Relaxed structures from a DFT study of these cases:
- Mo(CO)6 adsorbed on a full inhibitor layer of 1,3-dimethylimidazol-2-ylidene (bound by IMe + H* → C5H9N2*; 0.7 per nm²) on amorphous SiO2 with 4.1 OH per nm²
- the reaction Mo(CO)6 → Mo(CO)5* + CO at a full inhibitor layer of 1,3-dimethylimidazol-2-ylidene (bound by IMe + H* → C5H9N2*; 0.7 per nm²) on amorphous SiO2 with 4.1 OH per nm²

They can include metastable forms and reference structures, such as a clean host or a free molecule. Learned potentials proposed many of the starting structures, and made any amorphous part.

A slab (C11H20MoN2O66Si29), relaxed in r2SCAN+rVV10 with the first 34 atoms held:
129
Lattice="12.0481 0 0 -0.1842 12.0409 0 0 0 27.5" pbc="T T F"
H 6.495 8.504 6
H 1.397 2.37 6.221
H 5.891 4.253 6.189
H 11.44 11.547 6.235
O 0.269 11.591 6.618
O 0.771 2.226 6.933
O 8.161 3.645 7.092
H 10.633 4.226 7.212
Si 6.606 3.958 7.436
Si 6.571 8.685 7.449
Si 0.771 0.764 7.654
O 7.192 10.182 7.743
H 2.94 4.14 7.884
Si 9.444 3.98 8.027
O 5.941 2.668 8.148
O 7.549 7.546 8.092
O 5.076 8.57 8.086
O 2.237 0.405 8.21
O 6.488 5.182 8.481
O 9.145 0.083 8.704
O 11.695 0.874 8.784
O 9.067 5.368 8.81
O 3.884 10.753 8.875
O 9.703 2.679 8.951
Si 7.654 6.183 8.968
Si 7.948 10.878 9
Si 3.326 0.06 9.347
Si 10.2 1.178 9.301
Si 4.285 9.267 9.312
O 8.806 9.659 9.647
O 2.968 8.441 9.835
O 6.863 11.426 10.101
O 5.329 9.28 10.562
O 2.308 11.819 10.685
Si 3.019 4.292 9.331
O 3.023 5.888 9.465
O 4.469 1.163 9.662
Si 5.367 2.512 9.664
O 4.386 3.742 9.995
O 1.812 3.584 10.155
O 7.307 6.425 10.529
Si 2.849 7.021 10.571
O 6.545 2.617 10.781
O 10.368 1.104 10.9
Si 9.18 9.458 11.22
O 1.403 6.786 11.266
O 10.661 9.998 11.509
O 11.739 3.282 11.566
O 4.126 7.035 11.588
Si 1.304 3.315 11.672
O 8.993 7.944 11.709
Si 7.112 11.496 11.706
O 9.052 3.181 11.785
Si 10.461 2.363 11.924
Si 4.976 8.4 11.912
O 7.999 0.859 12.001
Si 7.62 2.427 11.981
Si 7.66 7.05 11.977
Si 1.999 0.283 12.134
O 8.155 10.342 12.11
O 1.959 1.92 12.235
O 0.323 11.792 12.354
O 6.408 7.977 12.501
O 1.718 4.582 12.636
Si 1.162 6.126 12.734
O 5.872 11.381 12.746
Si 11.423 10.577 12.807
O 4.001 9.269 12.863
O 7.917 5.978 13.134
O 11.711 6.156 13.324
O 0.252 9.33 13.341
O 2.745 11.624 13.272
O 10.736 1.813 13.409
O 7.067 2.731 13.466
H 4.311 5.501 13.645
O 1.975 7.175 13.7
O 10.391 11.226 13.897
Si 3.367 10.277 13.953
H 5.597 4.512 14.383
Si 1.16 8.448 14.356
Si 5.946 11.325 14.398
Si 10.285 0.691 14.479
H 7.983 10.392 14.536
C 4.714 5.116 14.581
Si 8.295 6.266 14.731
O 9.676 7.177 14.658
O 8.721 0.95 14.769
Si 11.161 6.584 14.833
Si 7.391 1.901 14.862
O 2.288 9.485 14.879
O 7.096 10.297 14.9
O 4.542 10.746 14.944
O 6.205 0.784 14.989
H 4.605 2.323 15.057
N 3.713 4.276 15.23
H 4.987 5.936 15.24
H 7.071 8.117 15.188
C 3.787 2.953 15.364
O 7.123 7.178 15.405
O 0.145 7.742 15.4
O 8.576 4.939 15.532
O 11.157 0.826 15.837
C 2.525 4.705 15.772
O 11.181 5.312 15.827
H 2.246 5.744 15.778
H 1.497 0.802 15.87
H 7.844 3.832 15.865
H 10.249 4.952 15.854
H 3.26 0.533 16.043
N 2.68 2.525 15.975
O 7.344 2.906 16.078
C 1.87 3.607 16.233
C 2.414 1.142 16.349
H 10.823 1.454 16.487
H 0.901 3.517 16.693
H 2.296 1.081 17.43
O 5.778 5.014 17.605
O 10.076 2.949 17.659
O 9.598 7.487 17.788
C 6.744 4.996 18.21
C 9.438 3.695 18.254
C 9.174 6.597 18.359
Mo 8.41 5.008 19.433
C 7.624 3.425 20.469
C 10.027 5.061 20.685
C 7.44 6.32 20.684
O 7.183 2.537 21.036
O 10.927 5.09 21.389
O 6.912 7.045 21.389

A slab (C11H20MoN2O66Si29), relaxed in r2SCAN+rVV10 with the first 34 atoms held:
129
Lattice="12.0481 0 0 -0.1842 12.0409 0 0 0 27.5" pbc="T T F"
H 6.495 8.504 6
H 1.397 2.37 6.221
H 5.891 4.253 6.189
H 11.44 11.547 6.235
O 0.269 11.591 6.618
O 0.771 2.226 6.933
O 8.161 3.645 7.092
H 10.633 4.226 7.212
Si 6.606 3.958 7.436
Si 6.571 8.685 7.449
Si 0.771 0.764 7.654
O 7.192 10.182 7.743
H 2.94 4.14 7.884
Si 9.444 3.98 8.027
O 5.941 2.668 8.148
O 7.549 7.546 8.092
O 5.076 8.57 8.086
O 2.237 0.405 8.21
O 6.488 5.182 8.481
O 9.145 0.083 8.704
O 11.695 0.874 8.784
O 9.067 5.368 8.81
O 3.884 10.753 8.875
O 9.703 2.679 8.951
Si 7.654 6.183 8.968
Si 7.948 10.878 9
Si 3.326 0.06 9.347
Si 10.2 1.178 9.301
Si 4.285 9.267 9.312
O 8.806 9.659 9.647
O 2.968 8.441 9.835
O 6.863 11.426 10.101
O 5.329 9.28 10.562
O 2.308 11.819 10.685
Si 3.024 4.295 9.33
O 3.033 5.891 9.462
O 4.469 1.164 9.661
Si 5.37 2.51 9.666
O 4.388 3.742 9.997
O 1.813 3.597 10.155
O 7.307 6.42 10.531
Si 2.848 7.021 10.57
O 6.541 2.615 10.791
O 10.369 1.1 10.899
Si 9.183 9.461 11.219
O 1.399 6.777 11.258
O 10.666 9.997 11.503
O 11.738 3.28 11.556
O 4.122 7.034 11.592
Si 1.301 3.316 11.667
O 8.995 7.944 11.704
Si 7.113 11.494 11.708
O 9.055 3.183 11.766
Si 10.461 2.362 11.919
Si 4.971 8.402 11.911
O 8.004 0.856 12.001
Si 7.629 2.424 11.983
Si 7.66 7.057 11.974
Si 2.003 0.287 12.136
O 8.155 10.34 12.107
O 1.966 1.926 12.226
O 0.322 11.806 12.348
O 6.405 7.978 12.498
O 1.703 4.582 12.643
Si 1.157 6.13 12.733
O 5.875 11.38 12.75
Si 11.423 10.59 12.799
O 3.997 9.268 12.863
O 7.917 6 13.149
H 4.513 4.893 13.198
O 11.707 6.171 13.33
O 0.266 9.349 13.33
O 2.748 11.622 13.269
O 10.73 1.825 13.407
O 7.104 2.736 13.474
O 1.971 7.185 13.686
O 10.38 11.229 13.88
Si 3.376 10.288 13.956
H 4.507 3.416 14.199
C 4.722 4.482 14.186
Si 1.166 8.462 14.34
H 5.767 4.633 14.441
Si 5.955 11.334 14.404
Si 10.301 0.695 14.483
O 9.676 7.232 14.649
H 8.016 10.47 14.605
Si 8.289 6.333 14.736
O 8.739 0.955 14.791
Si 11.155 6.621 14.83
Si 7.4 1.903 14.872
O 2.305 9.477 14.883
O 7.114 10.302 14.899
O 4.565 10.718 14.946
O 6.224 0.785 14.994
H 7.131 8.244 15.122
N 3.887 5.136 15.185
H 2.227 3.779 15.298
O 7.117 7.304 15.357
O 0.148 7.774 15.397
O 8.526 5.039 15.595
H 5.104 6.843 15.634
C 2.675 4.689 15.654
O 11.213 0.788 15.81
O 11.15 5.365 15.845
C 4.18 6.293 15.775
H 7.826 3.831 15.899
H 10.211 5.023 15.884
O 7.374 2.909 16.093
H 11.004 1.487 16.435
C 2.233 5.606 16.555
N 3.187 6.597 16.613
H 1.314 5.652 17.112
H 3.886 8.48 17.153
C 3.155 7.752 17.497
H 2.163 8.198 17.462
O 10.131 2.958 17.61
O 5.895 5.019 17.837
O 9.64 7.552 17.769
C 9.563 3.719 18.248
C 6.892 5.003 18.393
C 9.278 6.647 18.359
H 3.388 7.441 18.515
Mo 8.632 5.053 19.497
C 7.973 3.479 20.633
C 10.356 5.166 20.592
C 7.734 6.356 20.8
O 11.327 5.24 21.192
O 7.607 2.605 21.27
O 7.237 7.076 21.535

A slab (C11H20MoN2O66Si29), relaxed in r2SCAN+rVV10 with the first 34 atoms held:
129
Lattice="12.0481 0 0 -0.1842 12.0409 0 0 0 27.5" pbc="T T F"
H 6.495 8.504 6
H 1.397 2.37 6.221
H 5.891 4.253 6.189
H 11.44 11.547 6.235
O 0.269 11.591 6.618
O 0.771 2.226 6.933
O 8.161 3.645 7.092
H 10.633 4.226 7.212
Si 6.606 3.958 7.436
Si 6.571 8.685 7.449
Si 0.771 0.764 7.654
O 7.192 10.182 7.743
H 2.94 4.14 7.884
Si 9.444 3.98 8.027
O 5.941 2.668 8.148
O 7.549 7.546 8.092
O 5.076 8.57 8.086
O 2.237 0.405 8.21
O 6.488 5.182 8.481
O 9.145 0.083 8.704
O 11.695 0.874 8.784
O 9.067 5.368 8.81
O 3.884 10.753 8.875
O 9.703 2.679 8.951
Si 7.654 6.183 8.968
Si 7.948 10.878 9
Si 3.326 0.06 9.347
Si 10.2 1.178 9.301
Si 4.285 9.267 9.312
O 8.806 9.659 9.647
O 2.968 8.441 9.835
O 6.863 11.426 10.101
O 5.329 9.28 10.562
O 2.308 11.819 10.685
Si 3.023 4.296 9.33
O 3.035 5.892 9.461
O 4.47 1.164 9.661
Si 5.369 2.51 9.665
O 4.387 3.741 9.998
O 1.812 3.6 10.155
O 7.309 6.42 10.532
Si 2.849 7.021 10.57
O 6.54 2.615 10.79
O 10.369 1.1 10.899
Si 9.183 9.461 11.219
O 1.399 6.776 11.256
O 10.665 9.999 11.503
O 11.737 3.282 11.555
O 4.122 7.034 11.593
Si 1.3 3.317 11.666
O 8.996 7.945 11.705
Si 7.113 11.494 11.708
O 9.054 3.184 11.764
Si 10.46 2.363 11.918
Si 4.971 8.401 11.911
O 8.004 0.857 12
Si 7.629 2.424 11.981
Si 7.66 7.057 11.975
Si 2.003 0.289 12.135
O 8.155 10.34 12.107
O 1.966 1.928 12.225
O 0.322 11.807 12.348
O 6.405 7.978 12.498
O 1.7 4.583 12.643
Si 1.156 6.132 12.731
Si 11.423 10.592 12.798
O 5.876 11.381 12.75
O 3.998 9.27 12.862
H 4.339 4.644 13.184
O 7.919 6.001 13.152
O 11.707 6.173 13.33
O 0.266 9.35 13.329
O 2.749 11.625 13.268
O 10.728 1.827 13.407
O 7.106 2.737 13.473
O 1.971 7.188 13.683
O 10.382 11.231 13.882
Si 3.377 10.29 13.954
C 4.671 4.386 14.189
H 5.715 4.657 14.317
Si 1.167 8.464 14.338
H 4.561 3.318 14.358
Si 5.955 11.337 14.405
Si 10.301 0.696 14.483
H 8.018 10.481 14.621
Si 8.294 6.331 14.739
O 9.68 7.231 14.654
O 8.738 0.953 14.789
Si 11.159 6.622 14.832
Si 7.401 1.904 14.872
O 2.305 9.48 14.881
O 7.112 10.306 14.903
O 4.565 10.72 14.946
O 6.222 0.788 14.993
H 7.136 8.244 15.123
N 3.872 5.1 15.177
H 2.167 3.803 15.355
O 7.122 7.304 15.36
O 0.15 7.777 15.397
O 8.53 5.038 15.598
H 5.154 6.779 15.564
C 2.654 4.706 15.679
C 4.214 6.261 15.73
O 11.21 0.793 15.811
O 11.161 5.365 15.846
H 7.828 3.833 15.898
H 10.224 5.02 15.888
O 7.376 2.91 16.093
H 10.997 1.492 16.436
C 2.262 5.659 16.565
N 3.249 6.618 16.579
H 4.012 8.496 17.047
H 1.357 5.749 17.14
C 3.285 7.791 17.442
H 2.303 8.258 17.446
O 10.127 2.957 17.623
O 5.884 5.023 17.82
O 9.652 7.525 17.797
C 9.551 3.707 18.267
C 6.875 4.999 18.386
C 9.276 6.626 18.389
H 3.562 7.493 18.452
Mo 8.601 5.033 19.511
C 7.907 3.451 20.614
C 10.3 5.127 20.647
C 7.685 6.335 20.801
O 7.521 2.571 21.232
O 11.251 5.189 21.279
O 7.173 7.055 21.527

A slab (C5H20N2O60Si29), relaxed in r2SCAN+rVV10 with the first 34 atoms held:
116
Lattice="12.0481 0 0 -0.1842 12.0409 0 0 0 25" pbc="T T F"
H 6.495 8.504 6
H 1.397 2.37 6.221
H 5.891 4.253 6.189
H 11.44 11.547 6.235
O 0.269 11.591 6.618
O 0.771 2.226 6.933
O 8.161 3.645 7.092
H 10.633 4.226 7.212
Si 6.606 3.958 7.436
Si 6.571 8.685 7.449
Si 0.771 0.764 7.654
O 7.192 10.182 7.744
H 2.94 4.14 7.884
Si 9.444 3.98 8.027
O 5.941 2.668 8.148
O 7.549 7.546 8.092
O 5.076 8.57 8.086
O 2.237 0.405 8.21
O 6.488 5.182 8.481
O 9.145 0.083 8.704
O 11.695 0.874 8.784
O 9.067 5.368 8.81
O 3.884 10.753 8.875
O 9.703 2.679 8.951
Si 7.654 6.183 8.968
Si 7.948 10.878 9.001
Si 3.326 0.06 9.347
Si 10.2 1.178 9.301
Si 4.285 9.267 9.312
O 8.806 9.659 9.647
O 2.968 8.441 9.835
O 6.863 11.426 10.101
O 5.329 9.28 10.562
O 2.308 11.819 10.685
Si 3.019 4.291 9.332
O 3.02 5.886 9.467
O 4.47 1.163 9.662
Si 5.368 2.511 9.664
O 4.388 3.742 9.994
O 1.813 3.577 10.153
O 7.309 6.427 10.528
Si 2.848 7.021 10.572
O 6.547 2.615 10.779
O 10.367 1.103 10.9
Si 9.179 9.459 11.221
O 1.4 6.789 11.264
O 10.659 10.002 11.51
O 11.739 3.28 11.563
O 4.127 7.034 11.587
Si 1.305 3.313 11.671
O 8.995 7.946 11.71
Si 7.109 11.498 11.706
O 9.052 3.179 11.789
Si 10.461 2.363 11.924
Si 4.979 8.397 11.912
O 7.998 0.86 12.006
Si 7.618 2.428 11.985
Si 7.664 7.047 11.978
Si 1.999 0.281 12.134
O 8.152 10.343 12.111
O 1.958 1.918 12.237
O 0.322 11.79 12.357
O 6.411 7.973 12.5
O 1.719 4.582 12.63
Si 1.159 6.124 12.731
O 5.866 11.384 12.741
Si 11.418 10.579 12.809
O 4.002 9.265 12.863
O 7.931 5.971 13.127
O 11.71 6.152 13.324
O 2.745 11.619 13.269
O 10.744 1.812 13.409
O 0.24 9.331 13.352
O 7.056 2.738 13.465
O 1.971 7.175 13.697
H 4.333 5.663 13.833
O 10.383 11.234 13.895
Si 3.367 10.273 13.953
H 5.586 4.542 14.427
Si 1.154 8.444 14.358
Si 5.943 11.33 14.394
Si 10.27 0.698 14.475
H 7.968 10.372 14.48
C 4.731 5.153 14.71
Si 8.3 6.241 14.733
O 9.675 7.168 14.676
O 8.713 0.973 14.774
Si 11.16 6.568 14.839
Si 7.374 1.919 14.869
O 2.285 9.482 14.877
O 7.099 10.307 14.89
O 4.541 10.746 14.943
O 6.197 0.788 14.984
H 4.635 2.346 15.108
H 7.07 8.09 15.179
N 3.701 4.28 15.266
C 3.79 2.957 15.378
O 7.114 7.149 15.388
O 0.145 7.731 15.402
O 8.59 4.906 15.51
H 5.046 5.88 15.455
H 1.578 0.726 15.672
O 11.137 0.837 15.844
C 2.479 4.68 15.755
O 11.184 5.292 15.823
H 2.181 5.713 15.768
N 2.661 2.499 15.923
H 7.836 3.837 15.896
H 10.243 4.95 15.877
H 3.315 0.536 16.062
O 7.311 2.915 16.089
C 1.82 3.562 16.159
C 2.41 1.105 16.261
H 10.708 1.323 16.552
H 0.831 3.45 16.566
H 2.161 1.034 17.318

A slab (C11H20MoN2O66Si29), relaxed in r2SCAN+rVV10 with the first 34 atoms held:
129
Lattice="12.0481 0 0 -0.1842 12.0409 0 0 0 27.5" pbc="T T F"
H 6.495 8.504 6
H 1.397 2.37 6.221
H 5.891 4.253 6.189
H 11.44 11.547 6.235
O 0.269 11.591 6.618
O 0.771 2.226 6.933
O 8.161 3.645 7.092
H 10.633 4.226 7.212
Si 6.606 3.958 7.436
Si 6.571 8.685 7.449
Si 0.771 0.764 7.654
O 7.192 10.182 7.743
H 2.94 4.14 7.884
Si 9.444 3.98 8.027
O 5.941 2.668 8.148
O 7.549 7.546 8.092
O 5.076 8.57 8.086
O 2.237 0.405 8.21
O 6.488 5.182 8.481
O 9.145 0.083 8.704
O 11.695 0.874 8.784
O 9.067 5.368 8.81
O 3.884 10.753 8.875
O 9.703 2.679 8.951
Si 7.654 6.183 8.968
Si 7.948 10.878 9
Si 3.326 0.06 9.347
Si 10.2 1.178 9.301
Si 4.285 9.267 9.312
O 8.806 9.659 9.647
O 2.968 8.441 9.835
O 6.863 11.426 10.101
O 5.329 9.28 10.562
O 2.308 11.819 10.685
Si 3.02 4.295 9.333
O 3.02 5.89 9.468
O 4.468 1.164 9.66
Si 5.367 2.511 9.663
O 4.389 3.744 9.994
O 1.814 3.592 10.161
O 7.314 6.421 10.532
Si 2.845 7.023 10.576
O 6.545 2.606 10.781
O 10.366 1.102 10.901
Si 9.192 9.465 11.217
O 1.4 6.788 11.276
O 10.674 10.001 11.504
O 11.738 3.285 11.561
O 4.125 7.035 11.59
Si 1.303 3.321 11.677
O 9.003 7.949 11.708
Si 7.114 11.489 11.705
O 9.05 3.18 11.771
Si 10.461 2.366 11.92
Si 4.971 8.402 11.912
O 7.994 0.853 12.025
Si 7.622 2.422 11.981
Si 7.663 7.066 11.969
Si 2.005 0.288 12.137
O 8.164 10.342 12.104
O 1.96 1.924 12.231
O 0.329 11.796 12.372
O 6.408 7.98 12.495
O 1.71 4.586 12.647
Si 1.163 6.132 12.749
O 5.87 11.351 12.734
Si 11.413 10.589 12.814
O 3.991 9.268 12.858
O 7.942 6.012 13.147
O 2.763 11.638 13.27
O 10.729 1.83 13.409
O 11.714 6.16 13.356
O 0.231 9.341 13.368
O 7.08 2.749 13.464
O 1.972 7.19 13.707
H 4.239 5.538 13.791
O 10.348 11.245 13.868
Si 3.375 10.287 13.951
H 5.513 4.393 14.286
Si 1.164 8.466 14.368
Si 5.964 11.304 14.386
Si 10.294 0.709 14.489
C 4.704 5.029 14.635
H 8.023 10.423 14.568
Si 8.285 6.353 14.726
O 9.701 7.176 14.728
O 8.749 1.024 14.842
Si 7.376 1.925 14.872
Si 11.195 6.59 14.872
O 2.29 9.508 14.878
O 7.121 10.28 14.878
O 4.564 10.726 14.939
O 6.226 0.767 14.95
H 4.576 2.233 15.094
H 7.082 8.21 15.216
N 3.711 4.195 15.303
H 5.09 5.766 15.336
C 3.776 2.87 15.433
O 7.113 7.257 15.378
O 0.162 7.761 15.424
O 8.555 5.013 15.552
H 7.932 4.216 15.732
O 11.244 0.772 15.792
C 2.551 4.638 15.895
O 11.27 5.33 15.877
H 2.295 5.682 15.925
H 1.553 0.703 15.973
O 7.229 2.974 16.031
H 10.386 4.94 16.016
N 2.693 2.455 16.091
H 3.31 0.478 16.243
C 1.909 3.545 16.387
C 2.436 1.077 16.489
H 11.034 1.392 16.501
H 0.974 3.461 16.913
C 4.374 7.864 16.946
O 4.904 8.712 17.46
H 2.273 1.047 17.565
O 10.613 2.616 17.941
C 7.474 0.595 18.04
O 7.308 11.491 17.99
C 9.458 2.645 18.053
Mo 7.457 2.626 18.242
C 5.424 2.561 18.513
C 7.428 4.663 18.544
O 4.297 2.506 18.73
O 7.412 5.782 18.78
C 7.672 2.375 20.183
O 7.799 2.227 21.319

A slab (C10H20MoN2O65Si29), relaxed in r2SCAN+rVV10 with the first 34 atoms held:
127
Lattice="12.0481 0 0 -0.1842 12.0409 0 0 0 27.5" pbc="T T F"
H 6.495 8.504 6
H 1.397 2.37 6.221
H 5.891 4.253 6.189
H 11.44 11.547 6.235
O 0.269 11.591 6.618
O 0.771 2.226 6.933
O 8.161 3.645 7.092
H 10.633 4.226 7.212
Si 6.606 3.958 7.436
Si 6.571 8.685 7.449
Si 0.771 0.764 7.654
O 7.192 10.182 7.743
H 2.94 4.14 7.884
Si 9.444 3.98 8.027
O 5.941 2.668 8.148
O 7.549 7.546 8.092
O 5.076 8.57 8.086
O 2.237 0.405 8.21
O 6.488 5.182 8.481
O 9.145 0.083 8.704
O 11.695 0.874 8.784
O 9.067 5.368 8.81
O 3.884 10.753 8.875
O 9.703 2.679 8.951
Si 7.654 6.183 8.968
Si 7.948 10.878 9
Si 3.326 0.06 9.347
Si 10.2 1.178 9.301
Si 4.285 9.267 9.312
O 8.806 9.659 9.647
O 2.968 8.441 9.835
O 6.863 11.426 10.101
O 5.329 9.28 10.562
O 2.308 11.819 10.685
Si 3.02 4.295 9.333
O 3.019 5.89 9.469
O 4.468 1.164 9.66
Si 5.367 2.511 9.664
O 4.389 3.744 9.993
O 1.814 3.593 10.162
O 7.313 6.422 10.532
Si 2.846 7.023 10.576
O 6.545 2.608 10.782
O 10.365 1.102 10.901
Si 9.192 9.465 11.216
O 1.402 6.79 11.277
O 10.674 10.001 11.5
O 11.737 3.284 11.56
O 4.126 7.035 11.591
Si 1.302 3.32 11.677
O 9.003 7.949 11.708
Si 7.113 11.49 11.706
O 9.049 3.18 11.774
Si 10.459 2.365 11.921
Si 4.973 8.402 11.912
O 7.993 0.854 12.025
Si 7.619 2.424 11.984
Si 7.664 7.065 11.969
Si 2.005 0.287 12.137
O 8.164 10.343 12.103
O 1.96 1.924 12.232
O 0.328 11.797 12.369
O 6.409 7.979 12.496
O 1.706 4.585 12.648
Si 1.161 6.132 12.747
O 5.87 11.353 12.734
Si 11.414 10.588 12.809
O 3.992 9.268 12.858
O 7.943 6.006 13.143
O 11.709 6.165 13.349
O 2.761 11.634 13.27
O 10.73 1.828 13.409
O 0.236 9.34 13.359
O 7.078 2.749 13.468
O 1.97 7.184 13.711
H 4.23 5.579 13.912
O 10.35 11.241 13.865
Si 3.375 10.285 13.952
H 5.506 4.441 14.418
Si 1.162 8.466 14.364
Si 5.963 11.304 14.387
Si 10.295 0.704 14.486
H 8.022 10.421 14.577
Si 8.285 6.34 14.724
O 9.695 7.173 14.728
O 8.75 1.016 14.836
C 4.675 5.055 14.757
Si 7.379 1.921 14.873
Si 11.191 6.593 14.866
O 2.29 9.503 14.877
O 7.118 10.278 14.879
O 4.562 10.727 14.94
O 6.225 0.766 14.955
H 4.598 2.249 15.184
H 7.059 8.178 15.232
N 3.674 4.187 15.37
O 7.104 7.224 15.382
O 0.155 7.766 15.418
C 3.769 2.864 15.495
O 8.571 4.997 15.54
H 5.035 5.776 15.49
H 7.946 4.204 15.733
O 11.244 0.764 15.789
H 1.571 0.645 15.945
C 2.48 4.595 15.917
O 11.276 5.332 15.87
H 2.186 5.63 15.938
O 7.241 2.964 16.038
H 10.395 4.934 16.006
N 2.672 2.417 16.108
H 3.324 0.45 16.255
C 1.849 3.484 16.381
C 2.433 1.029 16.486
H 11.046 1.396 16.491
H 0.898 3.374 16.872
H 2.244 0.985 17.557
O 10.671 2.653 17.915
C 7.626 0.558 18.023
C 9.515 2.659 18.032
O 7.525 11.456 17.965
Mo 7.522 2.582 18.241
C 5.49 2.429 18.511
C 7.451 4.612 18.588
O 4.367 2.322 18.724
O 7.428 5.724 18.852
C 7.759 2.313 20.177
O 7.9 2.143 21.308

A slab (C5H20N2O60Si29), relaxed in r2SCAN+rVV10 with the first 34 atoms held:
116
Lattice="12.0481 0 0 -0.1842 12.0409 0 0 0 25" pbc="T T F"
H 6.495 8.504 6
H 1.397 2.37 6.221
H 5.891 4.253 6.189
H 11.44 11.547 6.235
O 0.269 11.591 6.618
O 0.771 2.226 6.933
O 8.161 3.645 7.092
H 10.633 4.226 7.212
Si 6.606 3.958 7.436
Si 6.571 8.685 7.449
Si 0.771 0.764 7.654
O 7.192 10.182 7.744
H 2.94 4.14 7.884
Si 9.444 3.98 8.027
O 5.941 2.668 8.148
O 7.549 7.546 8.092
O 5.076 8.57 8.086
O 2.237 0.405 8.21
O 6.488 5.182 8.481
O 9.145 0.083 8.704
O 11.695 0.874 8.784
O 9.067 5.368 8.81
O 3.884 10.753 8.875
O 9.703 2.679 8.951
Si 7.654 6.183 8.968
Si 7.948 10.878 9.001
Si 3.326 0.06 9.347
Si 10.2 1.178 9.301
Si 4.285 9.267 9.312
O 8.806 9.659 9.647
O 2.968 8.441 9.835
O 6.863 11.426 10.101
O 5.329 9.28 10.562
O 2.308 11.819 10.685
Si 3.027 4.3 9.329
O 3.047 5.896 9.456
O 4.47 1.162 9.661
Si 5.369 2.509 9.664
O 4.387 3.738 9.995
O 1.812 3.611 10.157
O 7.307 6.428 10.527
Si 2.86 7.019 10.571
O 6.543 2.609 10.785
O 10.365 1.102 10.9
Si 9.181 9.463 11.22
O 1.415 6.763 11.263
O 11.733 3.287 11.545
O 10.661 10.006 11.51
O 4.134 7.036 11.588
Si 1.296 3.323 11.665
O 8.999 7.947 11.706
Si 7.109 11.497 11.707
O 9.048 3.182 11.773
Si 10.458 2.369 11.916
Si 4.979 8.4 11.915
O 7.998 0.858 12.015
Si 7.62 2.427 11.987
Si 7.666 7.053 11.973
Si 1.997 0.286 12.132
O 8.152 10.342 12.109
O 1.955 1.925 12.218
O 0.318 11.804 12.351
O 6.415 7.978 12.503
O 1.704 4.571 12.659
Si 1.171 6.126 12.741
O 5.867 11.378 12.742
Si 11.413 10.596 12.809
O 4 9.271 12.862
O 7.943 5.979 13.124
O 11.717 6.165 13.33
O 0.249 9.353 13.346
O 2.746 11.629 13.268
O 10.742 1.833 13.402
O 7.073 2.747 13.469
O 1.974 7.19 13.693
O 10.371 11.247 13.887
H 4.741 3.44 14.032
Si 3.372 10.288 13.952
H 3.094 2.812 14.257
Si 1.159 8.46 14.347
Si 5.952 11.327 14.396
Si 10.289 0.716 14.48
H 7.992 10.398 14.533
Si 8.312 6.254 14.722
O 9.679 7.188 14.673
O 8.739 1.011 14.8
C 3.973 3.199 14.763
Si 11.167 6.595 14.836
Si 7.375 1.925 14.875
O 2.297 9.483 14.88
O 7.102 10.288 14.885
O 4.556 10.728 14.944
O 6.225 0.777 14.985
H 7.045 8.094 15.061
O 7.111 7.177 15.361
O 0.142 7.766 15.398
H 4.362 2.462 15.464
N 3.598 4.412 15.48
O 8.578 4.944 15.542
H 5.473 5.482 15.543
O 11.204 0.811 15.812
O 11.198 5.33 15.839
C 4.428 5.405 15.8
H 7.811 3.826 15.919
H 1.511 4.032 15.861
H 10.262 4.984 15.908
C 2.357 4.68 16.008
O 7.289 2.926 16.096
H 10.982 1.498 16.443
N 3.749 6.303 16.517
H 3.807 8.392 16.562
C 2.453 5.869 16.661
H 5.367 7.565 16.814
C 4.303 7.548 17.039
H 1.705 6.444 17.177
H 4.146 7.584 18.115
